Relaxed crystal structures

Ca2O(OH)2 (P-3m1), relaxed in r2SCAN+rVV10:
{"group": "P-3m1", "cell": {"a": 3.467, "c": 7.88}, "sites": [["Ca", "2d", "1/3", "2/3", 0.1741], ["O", "1a", 0, 0, 0], ["O", "2d", "1/3", "2/3", 0.6762], ["H", "2d", "1/3", "2/3", 0.5542]]}

CaH2B2O5 (Pmn21), relaxed in r2SCAN+rVV10:
{"group": "Pmn2_1", "cell": {"a": 7.845, "b": 4.747, "c": 4.444}, "sites": [["Ca", "2a", 0, 0.6613, 0.29], ["B", "4b", 0.1677, 0.0842, -0.0661], ["O", "2a", 0, 0.9787, 0.8347], ["O", "4b", 0.1921, 0.0171, 0.2521], ["O", "4b", 0.1792, 0.4063, 0.9368], ["H", "4b", 0.2008, 0.4888, 0.7388]]}

CaSnO2(OH)2 (P21/c), relaxed in PBE:
{"group": "P2_1/c", "cell": {"a": 6.874, "b": 4.669, "c": 6.113, "beta": 119.88}, "sites": [["Sn", "2a", 0, 0, 0], ["Ca", "2b", 0.5, 0, 0], ["O", "4e", 0.1584, 0.2185, 0.3553], ["O", "4e", 0.2856, 0.7416, 0.1257], ["H", "4e", 0.2277, 0.5583, 0.0154]]}

CaSnO2(OH)2 (P21/c), relaxed in r2SCAN+rVV10:
{"group": "P2_1/c", "cell": {"a": 6.772, "b": 4.612, "c": 6.004, "beta": 119.61}, "sites": [["Sn", "2a", 0, 0, 0], ["Ca", "2b", 0.5, 0, 0], ["O", "4e", 0.1569, 0.221, 0.3528], ["O", "4e", 0.2839, 0.7413, 0.126], ["H", "4e", 0.2277, 0.5567, 0.0166]]}

CaSnO2F2 (P21/c), relaxed in r2SCAN+rVV10:
{"group": "P2_1/c", "cell": {"a": 6.933, "b": 5.044, "c": 5.613, "beta": 125.16}, "sites": [["Sn", "2a", 0, 0, 0], ["Ca", "2b", 0.5, 0, 0], ["O", "4e", 0.1275, 0.293, 0.3068], ["F", "4e", 0.345, 0.8532, 0.2346]]}

CaHfO2(OH)2 (P21/c), relaxed in r2SCAN+rVV10:
{"group": "P2_1/c", "cell": {"a": 6.785, "b": 4.659, "c": 6.066, "beta": 119.89}, "sites": [["Hf", "2a", 0, 0, 0], ["Ca", "2b", 0.5, 0, 0], ["O", "4e", 0.1521, 0.2279, 0.3464], ["O", "4e", 0.2879, 0.736, 0.1249], ["H", "4e", 0.2349, 0.5545, 0.0188]]}

CaGeO2(OH)2 (P21/c), relaxed in PBE:
{"group": "P2_1/c", "cell": {"a": 6.661, "b": 4.484, "c": 5.791, "beta": 119.91}, "sites": [["Ge", "2a", 0, 0, 0], ["Ca", "2b", 0.5, 0, 0], ["O", "4e", 0.1489, 0.2088, 0.3505], ["O", "4e", 0.2647, 0.7596, 0.1215], ["H", "4e", 0.2053, 0.5599, 0.0018]]}

CaHfO2(OH)2 (Fdd2), relaxed in r2SCAN+rVV10:
{"group": "Fdd2", "cell": {"a": 10.771, "b": 9.08, "c": 6.822}, "sites": [["Hf", "8a", 0, 0, 0], ["Ca", "8a", 0, 0, 0.5124], ["O", "16b", 0.1639, 0.1255, 0.0361], ["O", "16b", 0.1889, 0.1124, 0.4856], ["H", "16b", 0.2428, 0.0248, 0.5003]]}

CaTiO2(OH)2 (Fdd2), relaxed in r2SCAN+rVV10:
{"group": "Fdd2", "cell": {"a": 10.649, "b": 8.531, "c": 6.626}, "sites": [["Ti", "8a", 0, 0, 0], ["Ca", "8a", 0, 0, 0.5106], ["O", "16b", 0.1587, 0.1333, 0.0477], ["O", "16b", 0.1909, 0.1096, 0.4729], ["H", "16b", 0.2497, 0.0214, 0.4941]]}

CaPtO2(OH)2 (Fdd2), no spin, relaxed in r2SCAN+rVV10:
{"group": "Fdd2", "cell": {"a": 10.473, "b": 8.854, "c": 6.651}, "sites": [["Pt", "8a", 0, 0, 0], ["Ca", "8a", 0, 0, 0.5024], ["O", "16b", 0.1723, 0.1157, 0.0148], ["O", "16b", 0.1883, 0.1159, 0.4675], ["H", "16b", 0.2488, 0.0253, 0.4771]]}

CaHfO2(OH)2 (P21212), relaxed in r2SCAN+rVV10:
{"group": "P2_12_12", "cell": {"a": 5.552, "b": 4.695, "c": 6.504}, "sites": [["Hf", "2a", 0, 0, 0.9218], ["Ca", "2b", 0, 0.5, 0.3822], ["O", "4c", 0.1948, 0.2379, 0.1214], ["O", "4c", 0.3479, 0.7534, 0.3289], ["H", "4c", 0.303, 0.9344, 0.2613]]}

CaHfO2(OH)2 (Pnc2), no spin, relaxed in r2SCAN+rVV10:
{"group": "Pnc2", "cell": {"a": 5.884, "b": 4.661, "c": 6.064}, "sites": [["Hf", "2a", 0, 0, 0.164], ["Ca", "2b", 0.5, 0, 0.8802], ["O", "4c", 0.1535, 0.2342, 0.4194], ["O", "4c", 0.2871, 0.7634, 0.624], ["H", "4c", 0.2354, 0.9447, 0.5482]]}

CaSnO2(OH)2 (Fdd2), relaxed in r2SCAN+rVV10:
{"group": "Fdd2", "cell": {"a": 10.744, "b": 8.953, "c": 6.786}, "sites": [["Sn", "8a", 0, 0, 0], ["Ca", "8a", 0, 0, 0.5074], ["O", "16b", 0.1677, 0.1237, 0.0272], ["O", "16b", 0.1887, 0.1127, 0.4764], ["H", "16b", 0.2447, 0.0237, 0.4878]]}
